Relaxed structures from a DFT study of the recoil ejection of Cl from the surface of initially bare Cu(100), then modified (added Cl: 1.0 per nm²)

They can include metastable forms, forms that only their symmetry keeps from distorting, and reference structures, such as a clean host or a free molecule. Many lattices were held, and may come from another functional. Learned potentials proposed many of the starting structures, and made any amorphous part.

A slab (1 Cl and 80 Cu atoms), relaxed in r2SCAN with the first 32 atoms held:
81
Lattice="10.07 0 0 0 10.07 0 0 0 22.8" pbc="T T F"
Cu 1.259 1.259 2
Cu 3.776 1.259 2
Cu 6.294 1.259 2
Cu 8.811 1.259 2
Cu 1.259 3.776 2
Cu 3.776 3.776 2
Cu 6.294 3.776 2
Cu 8.811 3.776 2
Cu 1.259 6.294 2
Cu 3.776 6.294 2
Cu 6.294 6.294 2
Cu 8.811 6.294 2
Cu 1.259 8.811 2
Cu 3.776 8.811 2
Cu 6.294 8.811 2
Cu 8.811 8.811 2
Cu 0 0 3.78
Cu 2.518 0 3.78
Cu 5.035 0 3.78
Cu 7.552 0 3.78
Cu 0 2.518 3.78
Cu 2.518 2.518 3.78
Cu 5.035 2.518 3.78
Cu 7.552 2.518 3.78
Cu 0 5.035 3.78
Cu 2.518 5.035 3.78
Cu 5.035 5.035 3.78
Cu 7.552 5.035 3.78
Cu 0 7.552 3.78
Cu 2.518 7.552 3.78
Cu 5.035 7.552 3.78
Cu 7.552 7.552 3.78
Cu 1.253 1.253 5.59
Cu 3.782 1.253 5.59
Cu 6.296 1.261 5.591
Cu 8.809 1.261 5.591
Cu 1.253 3.782 5.59
Cu 3.782 3.782 5.59
Cu 6.296 3.773 5.591
Cu 8.809 3.773 5.591
Cu 1.261 6.296 5.591
Cu 3.774 6.296 5.591
Cu 6.29 6.29 5.58
Cu 8.815 6.29 5.58
Cu 1.261 8.809 5.591
Cu 3.774 8.809 5.591
Cu 6.29 8.815 5.58
Cu 8.815 8.815 5.58
Cu 2.518 0.005 7.404
Cu 0.005 2.517 7.404
Cu 2.517 2.518 7.402
Cu 5.03 2.517 7.404
Cu 7.552 2.517 7.409
Cu 2.517 5.03 7.404
Cu 5.046 5.046 7.418
Cu 7.553 5.046 7.411
Cu 10.059 5.046 7.419
Cu 2.518 7.553 7.41
Cu 5.046 7.552 7.412
Cu 7.553 7.552 7.357
Cu 10.059 7.552 7.412
Cu 5.046 10.059 7.419
Cu 7.552 10.058 7.412
Cu 10.059 10.059 7.419
Cu 1.259 1.26 9.145
Cu 3.775 1.259 9.146
Cu 6.293 1.271 9.147
Cu 8.812 1.271 9.147
Cu 1.259 3.776 9.145
Cu 3.776 3.776 9.145
Cu 6.293 3.762 9.146
Cu 8.812 3.762 9.146
Cu 1.272 6.293 9.147
Cu 3.763 6.293 9.147
Cu 1.272 8.812 9.147
Cu 3.763 8.812 9.147
Cu 6.268 6.267 9.189
Cu 8.837 6.268 9.19
Cu 6.268 8.836 9.189
Cu 8.837 8.836 9.189
Cl 7.553 7.55 10.856
